Relaxed structures: amorphous SiO2/HfO2 with an oxide layer of 75% Bi and 25% Th

Each slab has the added oxide between SiO2 below and HfO2 above. Learned potentials melted, quenched and relaxed it. DFT then relaxed only its middle, for up to 12 steps.

A slab (Bi6Hf24O109Si24Th2), relaxed in r2SCAN:
165
Lattice="10.5 0 0 0 10.5 0 0 0 30" pbc="T T F"
O 9.397 2.346 5.375
O 0.727 4.237 5.409
O 8.346 4.826 5.382
O 1.41 1.772 5.845
Si 9.644 3.925 5.777
O 10.32 10.194 5.866
O 6.551 6.678 5.989
O 3.377 3.662 6.053
Si 10.37 1.303 6.161
Si 1.814 3.294 6.255
O 2.364 9.515 6.37
Si 7.235 5.285 6.499
O 6.019 4.172 6.644
O 4.699 8.564 6.594
Si 0.819 9.331 6.821
O 4.219 6.012 6.914
Si 4.443 4.417 7.037
Si 5.361 7.169 6.981
O 0.429 7.787 7.149
O 9.6 4.135 7.364
Si 3.451 9.07 7.498
O 9.992 1.498 7.743
O 1.483 3.366 7.853
O 7.773 5.666 8.008
O 2.749 7.837 8.336
O 0.869 9.965 8.321
Si 0.24 4.218 8.483
Si 1.226 7.245 8.498
O 5.928 7.349 8.509
O 4.053 10.207 8.501
O 4.112 3.984 8.561
O 0.948 5.666 8.594
Si 10.428 0.563 8.996
Si 7.358 6.805 9.04
O 8.485 7.962 9.181
O 9.135 10.365 9.786
O 10.169 3.712 9.896
O 0.736 7.76 9.921
Si 4.275 0.31 10.031
O 3.775 1.842 9.97
Si 3.656 3.436 9.983
O 0.714 1.39 10.149
O 2.148 3.663 10.535
O 7.202 6.152 10.514
Si 8.63 8.967 10.475
O 5.757 0.538 10.739
Si 0.758 2.871 10.801
O 4.563 4.365 10.947
O 3.413 9.837 10.98
O 7.197 8.66 11.279
O 7.087 2.816 11.498
Si 0.475 7.574 11.494
O 9.671 8.556 11.663
Si 6.811 7.142 11.798
Si 6.29 1.513 11.961
O 0.126 6.105 12.046
O 5.202 6.868 11.95
Si 4.452 5.439 12.139
Bi 8.323 4.42 12.302
O 1.728 8.189 12.29
O 0.389 3.082 12.361
Si 2.653 9.522 12.38
O 1.651 0.268 12.641
O 2.948 5.723 12.583
O 4.961 1.959 12.86
O 7.247 0.699 13.016
O 7.603 6.491 13.022
O 5.234 4.619 13.36
Bi 1.271 4.783 13.46
O 3.671 9.269 13.597
Si 4.591 3.186 13.837
O 3.007 3.382 14.119
O 8.195 3.893 14.329
Bi 0.776 0.677 14.44
Si 7.37 0.114 14.521
O 8.779 9.797 14.667
O 6.133 9.672 14.879
Bi 9.72 7.968 15.059
O 2.761 0.884 15.223
Bi 4.059 6.559 15.323
O 0.833 9.219 15.287
O 5.123 2.934 15.36
Hf 4.245 9.944 15.388
O 7.554 1.223 15.723
O 0.846 3.482 15.695
Th 7.244 3.554 16.19
O 2.438 5.695 16.438
O 3.961 8.315 16.399
Th 2.967 2.717 16.491
O 5.556 5.647 16.569
O 9.509 5.293 16.784
Si 10.345 3.857 16.887
O 4.745 0.684 16.991
O 9.101 8.226 17.111
O 9.223 2.756 17.237
Bi 8.994 0.126 17.345
O 1.28 1.381 17.368
O 0.817 4.053 18.23
O 3.79 4.41 18.306
O 6.747 2.477 18.36
O 7.358 4.917 18.35
Hf 2.151 5.818 18.406
Hf 8.868 6.465 18.353
Hf 5.524 5.92 18.549
O 6.998 7.409 18.583
Hf 5.517 0.949 18.749
O 0.43 6.98 18.701
O 3.761 7.017 18.741
O 7.386 10.292 18.763
O 3.556 1.844 18.91
Hf 1.631 0.858 19.137
O 10.353 10.304 19.334
O 2.316 9.548 19.403
O 5.205 9.822 19.945
Hf 7.313 3.561 19.979
O 9.18 5.094 19.988
Hf 0.39 8.506 20.047
Hf 3.775 3.491 20.123
Hf 7.039 8.738 20.061
O 5.52 4.673 20.181
Hf 3.764 8.405 20.187
Hf 0.175 3.845 20.254
O 2.078 4.775 20.264
O 8.951 7.87 20.368
O 1.73 2.233 20.62
O 5.549 2.18 20.604
O 9.051 2.51 20.551
O 5.543 7.41 20.662
O 2.005 7.469 20.74
O 3.74 3.447 22.258
O 7.24 3.449 22.259
O 0.234 3.451 22.26
O 0.233 8.703 22.273
O 3.74 8.699 22.27
O 7.241 8.701 22.271
O 0.241 0.923 22.459
O 3.742 0.921 22.456
O 7.243 0.921 22.459
O 0.243 6.176 22.466
O 3.743 6.174 22.462
O 7.244 6.174 22.463
Hf 1.992 2.037 22.741
Hf 5.494 2.036 22.741
Hf 8.991 2.039 22.744
Hf 1.992 7.289 22.755
Hf 5.494 7.288 22.755
Hf 8.992 7.292 22.759
Hf 0.242 4.7 23.847
Hf 3.743 4.699 23.844
Hf 7.243 4.698 23.847
Hf 0.241 9.956 23.854
Hf 3.742 9.954 23.851
Hf 7.242 9.954 23.853
O 1.991 3.406 24.212
O 5.492 3.405 24.213
O 8.99 3.406 24.219
O 1.989 8.66 24.226
O 5.491 8.659 24.227
O 8.989 8.66 24.233
O 1.993 0.601 24.272
O 5.491 0.601 24.273
O 8.992 0.603 24.275
O 1.996 5.846 24.278
O 5.492 5.845 24.277
O 8.994 5.847 24.279

A slab (Bi6Hf24O109Si24Th2), relaxed in r2SCAN:
165
Lattice="10.5 0 0 0 10.5 0 0 0 30" pbc="T T F"
O 9.19 0.723 5.343
O 6.332 1.3 5.323
O 3.861 0.31 5.486
O 1.359 10.039 5.569
O 3.289 8.157 5.75
O 3.444 5.372 5.902
Si 7.74 1.018 6.097
Si 2.856 9.693 6.132
Si 10.483 0.13 6.215
Si 4.929 1.329 6.176
O 4.402 2.863 6.256
Si 3.821 6.833 6.529
O 5.456 6.79 6.546
O 7.414 4.981 6.816
O 1.947 3.514 6.902
Si 3.469 4.04 6.852
O 8.003 7.577 6.912
O 7.447 10.14 6.879
O 9.841 3.925 7.05
O 0.426 1.409 7.085
O 7.867 2.301 7.084
O 9.927 9.384 7.088
Si 6.879 6.454 7.24
Si 0.567 2.962 7.476
Si 8.284 3.799 7.511
Si 8.409 9.022 7.517
O 5.157 0.792 7.71
O 3.045 9.826 7.762
O 3.082 6.84 8.007
O 3.98 4.497 8.357
O 5.314 8.679 8.53
Si 4.472 10.071 8.536
O 6.716 6.516 8.86
O 0.556 2.949 9.094
O 8.104 3.951 9.103
O 8.279 9.181 9.109
Si 3.288 5.703 9.194
Si 6.662 8.172 9.447
O 1.863 5.175 9.696
O 4.472 0.057 10.04
Si 0.836 4.068 10.194
O 10.042 4.938 10.451
Si 8.491 4.594 10.559
O 4.035 5.982 10.629
O 2.134 0.735 10.867
O 6.371 8.388 11.004
O 7.997 6.068 11.161
Si 3.682 0.625 11.281
O 10.172 0.896 11.339
O 9.153 8.765 11.436
O 1.187 3.2 11.517
O 8.248 3.376 11.612
O 4.199 2.086 11.694
Si 1.082 1.591 11.761
Si 8.77 7.252 12.018
Si 9.239 10.286 12.066
O 7.808 0.662 12.203
Si 3.804 5.827 12.256
O 10.142 6.541 12.52
O 3.931 10.091 12.507
O 2.27 6.282 12.622
Si 7.763 2.276 12.69
O 4.092 4.335 12.901
O 4.811 6.813 13.024
O 6.266 2.714 13.088
Si 4.652 2.803 13.066
Th 5.759 8.745 13.21
O 1.499 1.426 13.31
O 7.903 7.684 13.342
Si 0.91 6.402 13.508
O 9.883 10.008 13.53
O 8.616 2.335 14.078
Bi 2.19 9.93 14.058
O 4.204 2.021 14.41
O 0.742 7.732 14.472
O 0.85 5.222 14.619
Hf 9.092 8.707 14.845
O 4.1 8.971 14.882
O 7.451 9.833 15.014
Bi 0.853 3.027 15.298
Bi 7.845 1.38 15.834
O 8.735 6.957 15.823
O 2.129 0.628 15.914
Bi 4.495 5.298 16.068
O 2.945 6.702 16.316
Hf 4.13 1.684 16.425
O 2.751 3.306 16.42
O 9.886 1.369 16.454
O 5.686 7.124 16.458
O 10.149 9.081 16.516
O 5.762 2.753 16.736
Th 0.621 6.71 16.708
Hf 4.056 8.495 16.873
O 0.048 4.25 16.997
O 4.628 10.388 17.121
Hf 0.736 0.099 17.341
Hf 7.557 6.839 17.395
O 2.104 8.942 17.669
O 7.23 4.904 17.802
O 4.408 4.906 18.164
O 9.335 6.288 18.271
Hf 9.207 4.285 18.439
O 1.328 1.723 18.523
O 7.183 8.39 18.599
Bi 2.496 3.672 18.701
O 4.217 2.211 18.755
O 7.943 2.63 18.782
Hf 6.001 3.496 18.803
O 1.53 6.614 18.801
O 4.601 7.811 18.89
O 0.223 10.07 19.339
Si 5.924 8.518 19.602
Hf 1.596 8.527 19.708
O 10.398 4.333 19.978
O 5.668 10.053 20.005
Bi 7.983 0.943 20.269
O 5.834 4.765 20.294
O 2.688 10.211 20.341
Hf 1.059 1.098 20.439
Hf 4.462 6.143 20.415
Hf 4.321 0.97 20.465
O 2.847 4.956 20.606
Hf 0.99 5.83 20.621
O 6.161 2.096 20.727
O 0.03 7.626 20.716
O 9.771 1.918 20.927
O 2.706 2.243 20.93
O 6.042 7.577 20.913
O 2.771 7.495 20.99
O 1.026 1.031 22.581
O 4.523 1.032 22.583
O 8.025 1.032 22.582
O 1.027 6.282 22.585
O 4.524 6.282 22.586
O 8.022 6.284 22.586
O 1.024 3.553 22.774
O 4.524 3.554 22.779
O 8.025 3.554 22.777
O 1.024 8.803 22.777
O 4.527 8.806 22.775
O 8.023 8.803 22.78
Hf 2.774 2.436 23.067
Hf 6.274 2.437 23.067
Hf 9.774 2.436 23.066
Hf 2.775 7.686 23.07
Hf 6.273 7.685 23.072
Hf 9.774 7.686 23.071
Hf 1.025 5.019 24.165
Hf 4.524 5.02 24.168
Hf 8.024 5.02 24.166
Hf 1.025 10.271 24.163
Hf 4.526 10.271 24.164
Hf 8.025 10.269 24.165
O 2.773 1.06 24.539
O 6.275 1.054 24.534
O 9.774 1.056 24.535
O 2.774 6.31 24.542
O 6.271 6.305 24.542
O 9.775 6.307 24.54
O 2.772 3.868 24.593
O 6.275 3.865 24.596
O 9.775 3.866 24.594
O 2.776 9.12 24.592
O 6.274 9.114 24.601
O 9.775 9.116 24.597

A slab (Bi6Hf24O109Si24Th2), relaxed in r2SCAN:
165
Lattice="10.5 0 0 0 10.5 0 0 0 30" pbc="T T F"
O 3.067 4.83 5.375
O 4.667 7.1 5.443
O 5.625 4.54 5.495
O 2.52 8.545 5.57
O 5.421 1.825 5.755
O 1.335 2.779 5.784
O 0.708 10.421 5.827
Si 4.436 5.567 5.889
O 0.04 7.7 5.905
O 4.965 9.688 5.888
O 9.241 5.176 6.015
Si 4.02 8.399 6.179
O 3.071 0.876 6.276
O 7.597 3.036 6.254
Si 1.106 8.886 6.287
Si 1.522 1.25 6.39
Si 5.995 3.208 6.36
Si 2.011 4.146 6.417
Si 4.64 0.647 6.521
Si 10.241 6.297 6.683
O 1.077 5.396 6.871
Si 8.636 4.002 6.985
O 4.352 5.691 7.51
O 9.753 3.099 7.726
O 2.792 3.655 7.77
O 3.855 8.33 7.809
O 1.115 1.322 7.935
O 5.402 3.393 7.884
O 1.316 8.785 7.914
O 5.012 0.699 8.105
O 7.817 4.798 8.141
O 9.558 6.74 8.102
Si 4.153 4.334 8.369
Si 10.461 2.067 8.743
Si 2.661 8.774 8.831
Si 8.626 5.834 9.07
O 9.554 0.886 9.405
O 3.141 10.132 9.547
Si 4.551 0.419 9.638
O 3.975 4.635 9.925
O 7.681 6.845 9.868
O 0.631 2.822 10.028
O 9.546 5.003 10.078
O 2.199 7.815 10.065
O 4.244 1.739 10.529
O 5.666 10.089 10.515
Si 9.692 0.165 10.861
O 0.182 9.379 10.911
O 6.069 5.355 11.217
O 8.229 10.142 11.248
Si 1.177 8.123 11.306
Si 4.512 4.993 11.419
Si 7.135 6.528 11.357
Si 0.513 2.703 11.638
Si 9.845 5.466 11.586
O 0.331 6.743 11.627
Si 6.734 0.047 11.676
O 6.483 1.672 11.819
O 10.09 1.362 11.942
Si 4.899 2.092 11.986
O 6.592 7.855 12.025
O 8.432 5.96 12.245
O 3.617 6.066 12.195
O 4.573 3.633 12.306
O 10.404 4.107 12.272
O 1.918 2.484 12.366
O 1.948 8.474 12.659
O 6.611 10.044 13.23
O 4.398 1.311 13.326
Bi 3.8 7.786 13.424
Bi 7.561 8.126 13.934
O 6.075 6.575 14.209
Bi 2.525 2.394 14.322
O 1.419 0.512 14.758
Bi 0.891 5.922 14.88
O 2.7 6.956 15.036
O 7.841 1.859 15.144
O 0.513 2.956 15.122
Th 5.812 0.607 15.232
Hf 9.758 1.324 15.326
O 3.813 10.151 15.53
O 6.457 8.973 15.584
O 5.915 4.413 15.746
Si 6.076 6.005 15.72
O 9.498 9.924 15.78
Si 2.317 10.413 16.026
O 10.427 7.079 16.386
O 1.861 4.923 16.469
O 7.442 6.524 16.463
O 9.402 4.587 16.558
O 4.982 6.857 16.607
O 1.752 9.07 16.737
Bi 7.273 3.32 16.906
O 5.444 1.971 17.04
O 2.214 1.207 17.052
O 9.763 1.87 17.2
Hf 0.51 3.553 17.204
Hf 10.267 8.888 17.263
Hf 6.462 8.26 17.513
Th 2.998 6.791 17.727
Hf 9.128 6.148 17.897
O 6.522 10.224 17.87
O 8.394 8.219 17.976
O 0.186 5 18.675
O 7.681 5.024 18.727
O 3.785 5.07 18.657
O 3.781 10.235 18.715
O 0.464 10.235 18.799
Hf 5.421 1.015 18.932
O 10.466 7.599 19.014
O 5.075 7.892 19.009
Hf 2.2 0.968 19.061
O 1.197 2.714 19.07
Bi 8.825 0.808 19.333
O 6.827 2.335 19.525
O 3.808 2.205 19.668
O 2.446 7.872 19.835
O 9.303 2.625 20.314
Hf 3.964 4.078 20.317
Hf 4.093 9.005 20.34
Hf 0.371 4.007 20.426
Hf 7.587 3.98 20.425
Hf 0.638 8.848 20.402
O 5.54 10.406 20.735
O 2.215 10.28 20.834
O 2.205 4.805 20.922
O 5.755 4.783 20.884
O 9.251 5.106 20.948
O 9.497 10.094 20.915
O 0.513 3.735 22.542
O 4.011 3.733 22.543
O 7.511 3.734 22.541
O 0.512 8.985 22.54
O 4.011 8.983 22.541
O 7.512 8.984 22.538
O 0.514 1.012 22.735
O 4.013 1.011 22.735
O 7.512 1.011 22.734
O 0.513 6.261 22.735
O 4.012 6.26 22.738
O 7.513 6.26 22.734
Hf 2.262 5.147 23.027
Hf 5.762 5.147 23.026
Hf 9.263 5.147 23.026
Hf 2.262 10.398 23.025
Hf 5.762 10.398 23.024
Hf 9.263 10.399 23.023
Hf 0.513 2.483 24.124
Hf 4.013 2.483 24.126
Hf 7.513 2.483 24.125
Hf 0.513 7.734 24.125
Hf 4.014 7.733 24.125
Hf 7.513 7.733 24.122
O 2.263 1.336 24.549
O 5.763 1.337 24.549
O 9.262 1.336 24.548
O 2.26 3.778 24.501
O 5.762 3.779 24.5
O 9.262 3.776 24.498
O 5.764 6.588 24.548
O 9.263 6.586 24.55
O 2.26 9.028 24.498
O 5.763 9.029 24.498
O 9.261 9.027 24.495
O 2.263 6.587 24.55

A slab (Bi6Hf24O109Si24Th2), relaxed in r2SCAN:
165
Lattice="10.5 0 0 0 10.5 0 0 0 30" pbc="T T F"
O 4.816 9.271 5.354
O 5.303 1.534 5.48
O 2.946 6.941 5.577
O 7.318 10.379 5.565
O 1.127 8.597 5.668
O 5.71 4.229 5.781
Si 5.718 0.02 5.928
O 1.994 0.681 5.997
O 0.053 6.23 6.144
O 5.503 6.865 6.062
Si 4.252 7.87 6.07
O 3.381 3.003 6.328
O 7.854 5.862 6.28
Si 1.434 7.113 6.263
O 9.991 10.393 6.271
O 0.699 2.908 6.438
Si 5.011 2.874 6.362
Si 1.025 9.971 6.496
Si 8.499 0.38 6.577
O 8.59 2.023 6.555
Si 6.28 5.552 6.568
Si 2.096 2.129 6.753
Si 9.253 5.872 7.112
Si 9.8 2.844 7.285
O 3.852 8.416 7.537
O 5.594 0.103 7.551
O 9.397 4.352 7.651
O 5.571 2.79 7.907
O 1.685 7.072 7.882
O 1.512 9.627 8.026
O 8.112 10.235 8.02
O 6.005 5.307 8.169
O 2.183 1.842 8.358
O 9.069 6.907 8.376
Si 2.499 8.381 8.418
O 10.091 1.973 8.621
Si 6.66 10.375 8.733
Si 5.738 3.947 9.046
Si 0.979 1.863 9.438
O 6.186 8.988 9.377
O 6.802 0.953 9.911
O 4.325 4.018 9.877
Si 9.189 6.967 10.038
O 2.963 8.261 9.951
O 6.874 3.711 10.165
O 1.108 3.207 10.345
O 0.893 0.603 10.458
O 9.363 5.435 10.6
O 7.702 7.339 10.649
O 10.265 7.906 10.764
Si 6.58 8.448 10.826
Si 3.647 7.58 11.234
O 3.386 5.986 11.301
Si 7.403 0.744 11.419
O 8.989 1.02 11.445
Si 3.958 4.483 11.385
O 5.252 7.742 11.414
Si 0.031 0.697 11.84
Si 6.746 3.509 11.777
O 7.037 9.693 11.794
Si 1.237 3.345 11.949
O 6.622 1.946 12.206
O 2.829 3.634 12.202
O 5.365 4.304 12.236
Si 9.316 5.123 12.188
O 8.071 4.101 12.476
O 2.976 8.281 12.518
O 0.708 1.972 12.642
O 0.298 4.513 12.551
O 0.114 9.986 12.881
Bi 0.325 7.838 13.023
O 9.097 6.386 13.165
Bi 6.474 6.604 13.983
Si 3.644 8.316 14.048
O 4.797 9.432 14.092
O 8.066 0.489 14.298
O 4.339 6.832 14.354
O 6.399 4.652 14.955
O 2.349 8.423 15.005
O 9.877 8.471 14.997
Bi 9.842 0.08 15.214
Bi 4.476 3.823 15.364
O 7.03 7.889 15.513
Th 6.308 10.271 15.558
O 5.717 2.231 15.95
Bi 7.635 3.374 16.368
Bi 3.018 7.168 16.814
Th 8.877 7.532 16.911
O 8.429 10.082 16.856
O 4.555 5.073 16.99
O 8.276 5.328 16.992
O 1.299 6.032 17.085
O 4.873 9.755 17.066
O 6.894 3.4 18.404
O 7.394 8.335 18.478
O 10.046 3.787 18.739
O 2.783 8.91 18.674
O 10.156 8.909 18.658
O 2.895 0.977 18.826
O 2.897 3.797 18.769
O 6.517 0.633 18.852
O 10.076 0.946 18.855
O 3.126 6.296 18.937
O 9.843 6.341 18.863
Hf 4.561 10.262 18.917
Hf 1.223 5.019 18.986
Hf 4.698 4.969 19.048
O 6.494 5.955 19.025
Hf 8.364 10.159 19.046
Hf 8.3 4.917 19.161
Hf 1.236 10.205 19.263
O 4.909 8.706 20.155
Hf 6.564 2.188 20.256
Hf 2.99 2.42 20.305
Hf 10.034 2.407 20.323
O 4.895 3.438 20.323
Hf 6.641 7.535 20.292
Hf 3.063 7.651 20.391
Hf 10.03 7.658 20.4
O 1.242 3.522 20.583
O 8.232 3.475 20.586
O 4.746 0.982 20.739
O 8.288 0.978 20.736
O 1.265 6.262 20.691
O 1.269 8.819 20.718
O 8.344 8.834 20.661
O 1.279 1.01 20.817
O 8.306 6.242 20.822
O 4.735 6.256 20.826
O 3.034 2.144 22.447
O 6.53 2.141 22.448
O 10.035 2.14 22.453
O 3.037 7.394 22.455
O 6.532 7.391 22.458
O 10.032 7.39 22.457
O 3.029 4.867 22.649
O 6.531 4.866 22.649
O 10.035 4.863 22.648
O 6.533 10.113 22.648
O 10.032 10.114 22.644
O 3.03 10.119 22.652
Hf 1.281 0.73 22.934
Hf 4.783 0.728 22.935
Hf 8.281 0.729 22.934
Hf 1.282 5.979 22.942
Hf 4.781 5.981 22.942
Hf 8.284 5.98 22.94
Hf 3.031 3.391 24.034
Hf 6.53 3.393 24.032
Hf 10.032 3.394 24.035
Hf 3.031 8.644 24.039
Hf 6.533 8.642 24.039
Hf 10.032 8.646 24.037
O 1.29 2.098 24.407
O 4.784 2.098 24.407
O 8.275 2.101 24.404
O 4.782 7.348 24.417
O 1.288 7.351 24.411
O 8.284 7.35 24.413
O 1.28 4.538 24.467
O 4.778 4.538 24.463
O 8.284 4.54 24.46
O 1.278 9.791 24.461
O 4.783 9.788 24.46
O 8.283 9.792 24.46

A slab (Bi6Hf24O109Si24Th2), relaxed in r2SCAN:
165
Lattice="10.5 0 0 0 10.5 0 0 0 30" pbc="T T F"
O 3.835 1.949 5.42
O 5.42 7.312 5.418
O 4.566 9.791 5.502
O 7.179 9.641 5.58
O 4.214 4.76 5.667
O 2.009 0.063 5.853
O 0.617 8.298 5.91
O 9.753 10.49 5.912
O 0.619 5.64 6.046
O 2.869 7.014 5.957
Si 5.799 8.831 5.985
Si 3.579 0.453 6.063
Si 4.319 6.324 6.162
O 7.817 1.751 6.269
Si 3.627 3.347 6.266
Si 8.202 0.136 6.392
O 2.006 3.444 6.443
Si 0.658 9.84 6.408
Si 1.352 7.005 6.506
O 9.778 3.491 6.554
Si 0.667 4.243 6.876
Si 8.435 2.931 7.254
O 3.978 0.544 7.641
O 5.976 8.555 7.578
O 4.425 3.103 7.661
O 7.401 4.099 7.777
O 4.625 6.351 7.765
O 0.725 9.852 8.017
O 8.092 10.269 7.986
O 1.272 7.04 8.139
Si 4.677 1.736 8.5
O 0.771 4.534 8.474
O 8.822 2.155 8.621
Si 5.634 7.336 8.591
O 6.238 1.427 8.824
Si 7.788 0.97 9.035
O 6.863 6.361 9.04
Si 1.025 8.477 8.994
Si 7.489 4.901 9.226
O 9.045 5.076 9.657
O 2.461 8.664 9.699
O 3.781 1.889 9.821
Si 0.051 4.541 9.892
O 5.024 8.05 9.89
O 10.426 8.308 10.158
O 8.13 0.492 10.526
O 0.249 3.098 10.559
O 6.809 4.256 10.558
Si 3.696 8.565 10.697
O 0.691 5.627 10.925
O 3.989 10.108 11.148
Si 3.44 1.132 11.197
O 1.861 1.258 11.533
Si 0.679 2.328 11.924
O 6.871 6.58 11.932
Bi 9.972 7.135 11.896
O 3.702 7.671 12.03
Si 8.377 0.873 12.08
Si 6.804 4.97 12.06
O 4.359 1.876 12.289
O 9.807 1.554 12.384
O 7.115 1.797 12.517
Bi 2.342 5.314 12.613
O 5.348 4.535 12.713
O 8.29 9.987 12.916
O 1.225 3.371 13.03
O 8.07 4.579 13.003
Th 5.859 8.215 13.086
Si 5.66 1.472 13.171
O 0.965 6.694 13.361
O 5.545 10.428 13.563
Si 4.941 4.04 14.23
O 5.466 2.49 14.435
O 3.358 4.228 14.459
Si 8.441 9.692 14.576
O 2.038 0.188 14.739
O 7.637 8.296 14.68
O 10.065 9.528 14.746
O 5.045 7.452 14.859
Bi 8.217 4.034 15.077
O 10.241 4.493 15.139
O 5.936 4.844 15.193
O 7.899 0.382 15.508
Si 0.731 10.295 15.623
Bi 3.968 0.236 15.653
Th 1.453 3.396 15.894
O 0.141 1.244 16.173
Hf 5.926 6.51 16.346
Bi 0.312 6.958 16.336
O 7.967 5.736 16.411
O 1.869 5.484 16.593
O 1.167 9.053 16.623
O 3.065 1.864 16.802
O 3.889 9.158 16.963
O 4.47 5.768 17.323
Bi 8.56 1.349 17.372
O 9.879 4.065 17.947
O 9.428 10.114 18.172
O 7.01 3.814 18.269
O 1.398 7.17 18.324
O 6.659 7.234 18.253
O 9.33 7.207 18.288
O 6.874 10.466 18.321
Hf 2.566 8.984 18.417
O 1.476 0.246 18.507
O 1.996 3.619 18.462
Hf 8.357 5.264 18.454
Hf 2.87 5.622 18.532
Hf 2.851 1.71 18.828
Hf 8.023 8.79 18.829
O 4.726 2.179 19.266
O 3.723 7.495 19.292
O 3.829 10.37 19.402
O 9.718 1.919 19.642
Hf 0.315 3.656 19.804
Hf 0.08 0.114 19.943
Hf 5.698 0.346 19.894
Hf 5.92 3.652 19.898
O 4.446 5.088 19.851
Hf 5.475 6.92 19.951
Hf 0.166 7.131 20.006
O 9.6 5.34 20.13
O 1.625 5.492 20.34
O 6.971 5.476 20.347
O 9.36 8.844 20.333
O 1.458 8.874 20.359
O 6.56 8.854 20.351
O 6.884 1.901 20.492
O 1.641 1.959 20.456
O 0.41 0.159 22.055
O 5.66 0.154 22.052
O 0.413 3.65 22.06
O 5.659 3.666 22.059
O 0.417 7.153 22.062
O 5.662 7.156 22.059
O 2.937 0.159 22.247
O 8.192 7.154 22.248
O 8.184 0.155 22.258
O 2.937 3.66 22.259
O 8.187 3.66 22.254
O 2.94 7.157 22.255
Hf 1.822 1.908 22.541
Hf 7.075 1.908 22.541
Hf 1.824 5.408 22.546
Hf 7.071 5.408 22.544
Hf 1.825 8.908 22.539
Hf 7.073 8.903 22.54
Hf 4.408 0.157 23.635
Hf 9.66 0.155 23.64
Hf 4.408 3.659 23.645
Hf 9.658 3.655 23.642
Hf 4.41 7.158 23.645
Hf 9.657 7.154 23.642
O 0.451 1.903 24.014
O 5.7 1.909 24.007
O 0.451 5.403 24.016
O 5.702 5.411 24.019
O 0.452 8.91 24.009
O 5.702 8.908 24.012
O 3.261 1.906 24.066
O 8.511 1.909 24.068
O 3.26 5.411 24.076
O 8.51 5.408 24.07
O 3.261 8.912 24.066
O 8.511 8.901 24.068
